Relaxed structures from a DFT study of Re on Rh's site at the 1/2⟨110⟩ 60° dislocation in Rh (Fm-3m)

They can include metastable forms and reference structures, such as a clean host or a free molecule. Learned potentials proposed many of the starting structures, and made any amorphous part.

The defect in the dipole's cell (ReRh629), relaxed in PBEsol with the first 423 atoms held:
630
Lattice="40.6923 0 -0.6684 1.2043 26.2167 0.6924 0 0 8.0214" pbc="T T T"
Rh 19.523 1.009 -0.283
Rh 39.639 9.877 -0.299
Rh 21.156 3.115 -0.21
Rh 22.783 5.244 -0.15
Rh 38.204 7.618 -0.202
Rh 35.098 9.699 -0.171
Rh 35.337 3.162 -0.056
Rh 27.461 5.187 -0.125
Rh 32.133 5.243 -0.098
Rh 36.815 5.379 -0.078
Rh 24.398 7.395 -0.107
Rh 29.011 7.377 -0.102
Rh 19.806 7.525 -0.113
Rh 33.62 7.463 -0.122
Rh 25.966 9.565 -0.075
Rh 30.534 9.587 -0.102
Rh 21.406 9.667 -0.066
Rh 38.6 1.124 0.007
Rh 40.088 3.338 0.003
Rh 22.964 11.813 -0.026
Rh 2.021 7.829 0.24
Rh 0.868 5.543 0.703
Rh 2.701 1.299 0.774
Rh 41.566 23.092 0.764
Rh 7.524 1.367 0.937
Rh 4.237 3.482 0.891
Rh 40.325 14.306 0.942
Rh 17.13 1.117 1.041
Rh 12.33 1.321 1.006
Rh 9.119 3.534 1.036
Rh 40.47 7.722 1.049
Rh 38.845 12.043 1.031
Rh 18.78 3.206 1.115
Rh 13.991 3.427 1.091
Rh 5.761 5.64 1.101
Rh 37.373 9.78 1.11
Rh 25.124 5.201 1.198
Rh 29.797 5.202 1.227
Rh 20.435 5.313 1.179
Rh 34.471 5.305 1.249
Rh 15.682 5.508 1.171
Rh 10.679 5.668 1.161
Rh 22.096 7.448 1.227
Rh 26.704 7.371 1.234
Rh 31.317 7.41 1.23
Rh 35.918 7.533 1.186
Rh 17.535 7.624 1.223
Rh 13.092 7.872 1.235
Rh 32.817 9.634 1.207
Rh 37.709 3.246 1.306
Rh 39.172 5.462 1.281
Rh 8.712 7.89 1.279
Rh 23.683 9.601 1.267
Rh 28.251 9.561 1.252
Rh 19.139 9.757 1.275
Rh 14.644 9.988 1.295
Rh 10.167 10.113 1.344
Rh 20.701 11.896 1.32
Rh 16.198 12.118 1.341
Rh 4.257 7.856 1.431
Rh 5.706 10.07 1.444
Rh 7.198 12.293 1.428
Rh 11.697 12.292 1.371
Rh 17.765 14.255 1.383
Rh 13.247 14.443 1.402
Rh 8.709 14.504 1.432
Rh 19.325 16.389 1.43
Rh 14.805 16.59 1.442
Rh 2.382 25.305 1.436
Rh 2.685 12.212 1.54
Rh 4.172 14.444 1.496
Rh 1.112 16.556 1.548
Rh 5.676 16.668 1.478
Rh 10.244 16.691 1.451
Rh 16.405 18.732 1.489
Rh 2.59 18.792 1.498
Rh 7.199 18.879 1.478
Rh 11.812 18.861 1.483
Rh 18.137 20.854 1.539
Rh 4.077 21.012 1.474
Rh 13.427 21.012 1.526
Rh 8.749 21.069 1.501
Rh 5.6 23.218 1.488
Rh 7.151 25.407 1.544
Rh 1.209 9.975 1.613
Rh 19.818 22.943 1.608
Rh 15.054 23.141 1.586
Rh 10.326 23.24 1.551
Rh 11.919 25.398 1.622
Rh 16.687 25.248 1.658
Rh 0.304 1.219 2.051
Rh 1.797 3.434 2.077
Rh 40.692 25.222 2.07
Rh 5.11 1.342 2.204
Rh 40.986 18.722 2.196
Rh 9.931 1.367 2.315
Rh 6.673 3.512 2.323
Rh 3.327 5.594 2.303
Rh 41.111 12.137 2.288
Rh 19.523 1.009 2.391
Rh 14.732 1.227 2.363
Rh 16.392 3.313 2.441
Rh 11.568 3.517 2.406
Rh 39.639 9.877 2.374
Rh 21.156 3.115 2.464
Rh 22.783 5.244 2.524
Rh 27.461 5.187 2.549
Rh 18.073 5.403 2.511
Rh 13.223 5.612 2.504
Rh 8.193 5.663 2.482
Rh 38.204 7.618 2.472
Rh 35.098 9.699 2.502
Rh 35.337 3.162 2.617
Rh 32.133 5.243 2.576
Rh 36.815 5.379 2.596
Rh 24.398 7.395 2.567
Rh 29.011 7.377 2.572
Rh 19.806 7.525 2.561
Rh 33.62 7.463 2.552
Rh 15.296 7.746 2.563
Rh 10.905 7.923 2.589
Rh 25.966 9.565 2.599
Rh 30.534 9.587 2.572
Rh 21.406 9.667 2.608
Rh 16.886 9.868 2.619
Rh 22.964 11.813 2.648
Rh 38.6 1.124 2.681
Rh 40.088 3.338 2.677
Rh 6.492 7.859 2.666
Rh 7.936 10.096 2.723
Rh 12.404 10.082 2.652
Rh 18.446 12.002 2.666
Rh 13.949 12.223 2.691
Rh 9.446 12.31 2.731
Rh 20.013 14.139 2.709
Rh 15.511 14.36 2.73
Rh 4.946 12.263 2.812
Rh 6.442 14.485 2.795
Rh 10.978 14.492 2.751
Rh 17.072 16.499 2.775
Rh 3.393 16.621 2.843
Rh 7.96 16.694 2.798
Rh 12.528 16.655 2.783
Rh 18.676 18.633 2.826
Rh 4.893 18.845 2.82
Rh 14.114 18.809 2.823
Rh 9.506 18.885 2.816
Rh 1.739 20.95 2.801
Rh 6.413 21.054 2.822
Rh 3.238 23.165 2.794
Rh 4.764 25.371 2.82
Rh 2.021 7.829 2.913
Rh 3.464 10.04 2.855
Rh 1.901 14.385 2.884
Rh 15.775 20.943 2.871
Rh 11.086 21.055 2.852
Rh 17.43 23.051 2.935
Rh 7.963 23.243 2.859
Rh 12.687 23.206 2.908
Rh 9.538 25.418 2.928
Rh 19.08 25.14 3.009
Rh 14.3 25.339 2.979
Rh 2.701 1.299 3.447
Rh 0.868 5.543 3.376
Rh 41.566 23.092 3.438
Rh 7.524 1.367 3.611
Rh 4.237 3.482 3.565
Rh 40.325 14.306 3.616
Rh 17.13 1.117 3.714
Rh 12.33 1.321 3.679
Rh 9.119 3.534 3.71
Rh 40.47 7.722 3.722
Rh 38.845 12.043 3.705
Rh 18.78 3.206 3.788
Rh 13.991 3.427 3.765
Rh 15.682 5.508 3.845
Rh 5.761 5.64 3.775
Rh 10.679 5.668 3.835
Rh 37.373 9.78 3.784
Rh 25.124 5.201 3.871
Rh 29.797 5.202 3.901
Rh 20.435 5.313 3.852
Rh 34.471 5.305 3.923
Rh 22.096 7.448 3.901
Rh 26.704 7.371 3.908
Rh 31.317 7.41 3.904
Rh 35.918 7.533 3.86
Rh 17.535 7.624 3.897
Rh 13.092 7.872 3.909
Rh 23.683 9.601 3.941
Rh 28.251 9.561 3.926
Rh 32.817 9.634 3.881
Rh 19.139 9.757 3.949
Rh 37.709 3.246 3.98
Rh 39.172 5.462 3.955
Rh 8.712 7.89 3.953
Rh 14.644 9.988 3.969
Rh 10.167 10.113 4.018
Rh 20.7 11.896 3.994
Rh 16.198 12.118 4.015
Rh 11.697 12.292 4.044
Rh 4.257 7.856 4.105
Rh 5.706 10.07 4.117
Rh 7.198 12.293 4.102
Rh 17.765 14.255 4.057
Rh 13.247 14.443 4.076
Rh 8.709 14.504 4.106
Rh 19.325 16.389 4.104
Rh 14.805 16.59 4.116
Rh 10.244 16.691 4.125
Rh 4.077 21.012 4.148
Rh 2.382 25.305 4.11
Rh 2.685 12.212 4.213
Rh 4.172 14.444 4.17
Rh 1.112 16.556 4.222
Rh 5.676 16.668 4.152
Rh 16.405 18.732 4.162
Rh 2.59 18.792 4.172
Rh 7.199 18.879 4.152
Rh 11.812 18.861 4.156
Rh 18.137 20.854 4.213
Rh 13.427 21.012 4.2
Rh 8.749 21.069 4.175
Rh 5.6 23.218 4.161
Rh 10.326 23.24 4.225
Rh 7.151 25.407 4.217
Rh 1.209 9.975 4.286
Rh 19.818 22.943 4.282
Rh 15.054 23.141 4.26
Rh 16.687 25.248 4.332
Rh 11.919 25.398 4.295
Rh 0.304 1.219 4.725
Rh 40.692 25.222 4.744
Rh 1.797 3.434 4.751
Rh 5.11 1.342 4.877
Rh 40.986 18.722 4.87
Rh 14.732 1.227 5.036
Rh 9.931 1.367 4.989
Rh 6.672 3.512 4.996
Rh 3.327 5.594 4.977
Rh 39.639 9.877 5.048
Rh 41.111 12.137 4.962
Rh 19.523 1.009 5.065
Rh 21.156 3.115 5.138
Rh 16.392 3.313 5.115
Rh 11.568 3.517 5.079
Rh 38.204 7.618 5.146
Rh 22.783 5.244 5.198
Rh 27.461 5.187 5.223
Rh 32.133 5.243 5.25
Rh 18.073 5.403 5.184
Rh 13.223 5.612 5.177
Rh 8.193 5.663 5.156
Rh 24.398 7.395 5.241
Rh 29.011 7.377 5.246
Rh 19.806 7.525 5.234
Rh 33.62 7.463 5.226
Rh 15.296 7.746 5.237
Rh 30.534 9.587 5.246
Rh 35.098 9.699 5.176
Rh 35.337 3.162 5.291
Rh 40.088 3.338 5.35
Rh 36.815 5.379 5.27
Rh 6.492 7.859 5.34
Rh 10.905 7.923 5.263
Rh 25.966 9.565 5.272
Rh 21.406 9.667 5.282
Rh 16.886 9.868 5.293
Rh 12.404 10.082 5.325
Rh 22.964 11.813 5.321
Rh 18.446 12.002 5.34
Rh 38.6 1.124 5.354
Rh 7.936 10.096 5.397
Rh 13.949 12.223 5.365
Rh 9.446 12.31 5.404
Rh 20.013 14.139 5.382
Rh 15.511 14.36 5.403
Rh 10.978 14.492 5.425
Rh 17.072 16.499 5.448
Rh 3.464 10.04 5.529
Rh 4.946 12.263 5.486
Rh 6.442 14.485 5.469
Rh 3.393 16.621 5.517
Rh 7.96 16.694 5.472
Rh 12.528 16.655 5.456
Rh 18.676 18.633 5.5
Rh 4.893 18.845 5.494
Rh 14.114 18.809 5.497
Rh 9.506 18.885 5.49
Rh 1.739 20.95 5.475
Rh 15.775 20.943 5.544
Rh 6.413 21.054 5.496
Rh 11.086 21.055 5.526
Rh 3.238 23.165 5.468
Rh 7.963 23.243 5.533
Rh 4.764 25.371 5.494
Rh 2.021 7.829 5.587
Rh 1.901 14.385 5.557
Rh 17.43 23.051 5.608
Rh 12.687 23.206 5.582
Rh 9.538 25.418 5.602
Rh 19.08 25.14 5.682
Rh 14.3 25.339 5.653
Rh 0.868 5.543 6.05
Rh 2.701 1.299 6.121
Rh 41.566 23.092 6.112
Rh 4.237 3.482 6.239
Rh 7.524 1.367 6.284
Rh 40.325 14.306 6.29
Rh 17.13 1.117 6.388
Rh 12.33 1.321 6.353
Rh 13.991 3.427 6.438
Rh 9.119 3.534 6.383
Rh 5.761 5.64 6.449
Rh 40.47 7.722 6.396
Rh 38.845 12.043 6.378
Rh 18.78 3.206 6.462
Rh 25.124 5.201 6.545
Rh 20.435 5.313 6.526
Rh 15.682 5.508 6.518
Rh 10.679 5.668 6.509
Rh 35.918 7.533 6.533
Rh 37.373 9.78 6.457
Rh 29.797 5.202 6.575
Rh 34.471 5.305 6.596
Rh 39.172 5.462 6.629
Rh 22.096 7.448 6.574
Rh 26.704 7.371 6.581
Rh 31.317 7.41 6.577
Rh 17.535 7.624 6.571
Rh 8.712 7.89 6.627
Rh 13.092 7.872 6.583
Rh 23.683 9.601 6.614
Rh 28.251 9.561 6.599
Rh 32.817 9.634 6.554
Rh 19.139 9.757 6.622
Rh 14.644 9.988 6.643
Rh 37.709 3.246 6.654
Rh 10.167 10.113 6.691
Rh 20.701 11.896 6.667
Rh 16.198 12.118 6.689
Rh 11.697 12.292 6.718
Rh 17.765 14.255 6.731
Rh 4.257 7.856 6.778
Rh 5.706 10.071 6.791
Rh 7.198 12.293 6.775
Rh 4.172 14.444 6.843
Rh 13.247 14.443 6.75
Rh 8.709 14.504 6.78
Rh 19.325 16.389 6.778
Rh 14.805 16.59 6.79
Rh 5.676 16.668 6.826
Rh 10.244 16.691 6.799
Rh 16.405 18.732 6.836
Rh 2.59 18.792 6.846
Rh 7.199 18.879 6.826
Rh 11.812 18.861 6.83
Rh 4.077 21.012 6.821
Rh 8.749 21.069 6.848
Rh 5.6 23.218 6.835
Rh 2.382 25.305 6.784
Rh 2.685 12.212 6.887
Rh 1.112 16.556 6.895
Rh 18.137 20.854 6.886
Rh 13.427 21.012 6.874
Rh 15.054 23.141 6.934
Rh 10.326 23.24 6.898
Rh 7.151 25.407 6.891
Rh 1.209 9.975 6.96
Rh 19.818 22.943 6.956
Rh 16.687 25.248 7.006
Rh 11.919 25.398 6.969
Rh 0.304 1.219 7.398
Rh 1.797 3.434 7.424
Rh 40.692 25.222 7.417
Rh 40.986 18.722 7.544
Rh 5.11 1.342 7.551
Rh 41.111 12.137 7.635
Rh 14.732 1.227 7.71
Rh 9.931 1.367 7.662
Rh 6.672 3.512 7.67
Rh 3.327 5.594 7.651
Rh 16.392 3.313 7.788
Rh 11.568 3.517 7.753
Rh 8.193 5.663 7.829
Rh 18.073 5.403 7.858
Rh 13.223 5.612 7.851
Rh 15.296 7.746 7.911
Rh 10.905 7.924 7.936
Rh 6.492 7.859 8.014
Rh 16.886 9.868 7.967
Rh 12.404 10.082 7.999
Rh 18.446 12.002 8.014
Rh 13.949 12.223 8.038
Rh 7.936 10.096 8.07
Rh 9.446 12.31 8.078
Rh 20.013 14.139 8.057
Rh 15.511 14.36 8.078
Rh 6.442 14.485 8.143
Rh 10.978 14.492 8.1
Rh 17.072 16.499 8.123
Rh 7.96 16.694 8.146
Rh 12.528 16.655 8.131
Rh 1.739 20.95 8.149
Rh 3.238 23.165 8.142
Rh 3.464 10.04 8.202
Rh 4.946 12.263 8.16
Rh 1.901 14.385 8.232
Rh 3.393 16.621 8.191
Rh 18.676 18.633 8.174
Rh 4.893 18.845 8.168
Rh 14.114 18.809 8.171
Rh 9.506 18.885 8.164
Rh 15.775 20.943 8.219
Rh 6.413 21.054 8.171
Rh 11.086 21.055 8.2
Rh 7.963 23.243 8.207
Rh 4.764 25.371 8.168
Rh 17.43 23.051 8.283
Rh 12.687 23.206 8.256
Rh 14.3 25.339 8.327
Rh 9.538 25.418 8.276
Rh 19.08 25.14 8.357
Rh 24.287 0.858 -0.254
Rh 29.054 0.848 -0.188
Rh 25.883 3.017 -0.182
Rh 36.579 11.948 -0.231
Rh 33.528 14.042 -0.155
Rh 33.828 0.948 -0.068
Rh 30.609 3.036 -0.119
Rh 27.504 11.751 -0.054
Rh 32.039 11.811 -0.116
Rh 30.515 16.195 -0.059
Rh 24.515 13.964 0.008
Rh 29.019 13.966 -0.046
Rh 26.049 16.138 0.038
Rh 31.962 18.448 -0.016
Rh 27.502 18.348 0.106
Rh 23.125 18.385 0.143
Rh 25.527 20.583 0.21
Re 30.423 20.604 0.243
Rh 27.078 22.717 0.326
Rh 22.215 22.831 0.282
Rh 31.913 22.748 0.416
Rh 23.876 24.937 0.363
Rh 28.679 24.885 0.418
Rh 33.517 24.96 0.589
Rh 35.327 20.705 0.663
Rh 36.803 22.91 0.698
Rh 38.298 25.128 0.697
Rh 40.087 20.876 0.784
Rh 38.703 18.635 0.914
Rh 37.267 16.373 1.014
Rh 26.668 0.839 1.105
Rh 21.908 0.918 1.066
Rh 23.523 3.05 1.138
Rh 35.794 14.115 1.102
Rh 31.441 0.881 1.216
Rh 28.245 3.014 1.18
Rh 34.31 11.869 1.17
Rh 31.268 13.995 1.244
Rh 32.748 16.217 1.208
Rh 34.203 18.416 1.161
Rh 36.209 1.03 1.308
Rh 32.971 3.089 1.251
Rh 25.235 11.765 1.3
Rh 29.77 11.771 1.258
Rh 26.767 13.942 1.323
Rh 28.283 16.154 1.334
Rh 22.263 14.034 1.36
Rh 23.81 16.173 1.402
Rh 29.717 18.435 1.416
Rh 25.313 18.33 1.465
Rh 20.918 18.511 1.487
Rh 22.975 20.645 1.545
Rh 28.023 20.58 1.55
Rh 24.636 22.739 1.634
Rh 32.817 20.641 1.658
Rh 29.535 22.721 1.683
Rh 26.277 24.885 1.723
Rh 21.475 25.031 1.684
Rh 31.088 24.912 1.811
Rh 34.394 22.8 1.953
Rh 35.898 25.027 1.991
Rh 37.73 20.791 2.095
Rh 39.192 23.008 2.071
Rh 39.532 16.472 2.275
Rh 36.442 18.526 2.344
Rh 24.287 0.858 2.419
Rh 36.579 11.948 2.443
Rh 38.06 14.209 2.354
Rh 29.052 0.851 2.484
Rh 25.884 3.014 2.493
Rh 33.528 14.04 2.519
Rh 35.006 16.276 2.451
Rh 33.825 0.946 2.606
Rh 30.609 3.037 2.554
Rh 27.503 11.75 2.62
Rh 32.038 11.812 2.558
Rh 29.017 13.962 2.628
Rh 30.513 16.182 2.613
Rh 24.515 13.964 2.683
Rh 26.05 16.14 2.712
Rh 31.964 18.392 2.653
Rh 21.569 16.269 2.757
Rh 23.125 18.386 2.817
Rh 27.501 18.36 2.785
Rh 25.481 20.586 2.892
Rh 30.433 20.601 2.893
Rh 20.523 20.748 2.879
Rh 27.083 22.71 2.999
Rh 22.215 22.833 2.955
Rh 23.876 24.936 3.036
Rh 31.951 22.774 3.106
Rh 28.668 24.9 3.1
Rh 35.359 20.704 3.346
Rh 33.501 24.947 3.257
Rh 36.812 22.914 3.371
Rh 38.3 25.13 3.37
Rh 40.085 20.876 3.458
Rh 38.704 18.633 3.588
Rh 21.908 0.917 3.74
Rh 37.268 16.372 3.688
Rh 26.665 0.843 3.781
Rh 23.521 3.05 3.812
Rh 34.31 11.872 3.845
Rh 35.795 14.116 3.776
Rh 34.2 18.425 3.832
Rh 31.442 0.882 3.889
Rh 28.246 3.015 3.855
Rh 32.971 3.089 3.924
Rh 29.77 11.769 3.932
Rh 31.269 13.99 3.919
Rh 32.752 16.214 3.883
Rh 36.209 1.031 3.982
Rh 25.234 11.764 3.974
Rh 26.768 13.944 3.997
Rh 22.263 14.033 4.034
Rh 28.284 16.157 4.008
Rh 23.81 16.173 4.076
Rh 25.311 18.327 4.14
Rh 29.721 18.405 4.084
Rh 20.918 18.511 4.161
Rh 22.957 20.646 4.22
Rh 27.997 20.587 4.235
Rh 32.859 20.655 4.336
Rh 24.626 22.74 4.309
Rh 29.516 22.739 4.366
Rh 26.27 24.883 4.397
Rh 21.476 25.031 4.358
Rh 31.078 24.915 4.481
Rh 34.406 22.807 4.628
Rh 39.193 23.009 4.745
Rh 35.902 25.03 4.663
Rh 37.736 20.791 4.772
Rh 39.532 16.472 4.949
Rh 38.06 14.209 5.029
Rh 36.441 18.526 5.017
Rh 24.286 0.858 5.094
Rh 36.58 11.947 5.117
Rh 35.006 16.278 5.125
Rh 29.053 0.85 5.16
Rh 25.884 3.015 5.164
Rh 30.609 3.037 5.228
Rh 32.038 11.812 5.232
Rh 33.529 14.041 5.193
Rh 33.826 0.947 5.279
Rh 27.504 11.751 5.294
Rh 29.018 13.963 5.302
Rh 30.514 16.191 5.291
Rh 31.964 18.41 5.317
Rh 24.516 13.964 5.356
Rh 26.05 16.139 5.386
Rh 21.569 16.269 5.43
Rh 23.125 18.386 5.491
Rh 27.503 18.36 5.453
Rh 25.48 20.583 5.552
Rh 30.447 20.631 5.628
Rh 20.522 20.748 5.553
Rh 22.213 22.832 5.631
Rh 27.081 22.707 5.673
Rh 23.875 24.935 5.712
Rh 31.962 22.793 5.765
Rh 28.663 24.9 5.756
Rh 33.507 24.953 5.935
Rh 35.362 20.706 6.011
Rh 36.811 22.915 6.046
Rh 38.301 25.13 6.044
Rh 40.087 20.876 6.132
Rh 38.703 18.634 6.262
Rh 21.908 0.918 6.414
Rh 35.794 14.116 6.45
Rh 37.267 16.373 6.362
Rh 26.668 0.838 6.457
Rh 23.523 3.05 6.485
Rh 28.245 3.014 6.529
Rh 34.31 11.868 6.519
Rh 34.195 18.431 6.512
Rh 31.443 0.881 6.564
Rh 32.972 3.089 6.598
Rh 25.235 11.764 6.647
Rh 29.77 11.771 6.606
Rh 31.268 13.996 6.592
Rh 32.75 16.216 6.554
Rh 36.21 1.031 6.655
Rh 26.768 13.944 6.672
Rh 22.263 14.034 6.708
Rh 23.81 16.173 6.749
Rh 28.284 16.162 6.685
Rh 25.312 18.328 6.814
Rh 29.723 18.435 6.756
Rh 20.918 18.511 6.835
Rh 22.972 20.645 6.895
Rh 28.029 20.584 6.916
Rh 32.816 20.666 7.003
Rh 24.636 22.736 6.985
Rh 21.476 25.031 7.032
Rh 29.544 22.727 7.059
Rh 26.276 24.886 7.07
Rh 31.091 24.919 7.157
Rh 34.394 22.806 7.303
Rh 35.9 25.028 7.337
Rh 37.731 20.791 7.447
Rh 39.191 23.008 7.42
Rh 39.532 16.472 7.623
Rh 38.06 14.209 7.702
Rh 36.439 18.528 7.691
Rh 35.005 16.277 7.797
Rh 21.57 16.269 8.104
Rh 20.523 20.748 8.227
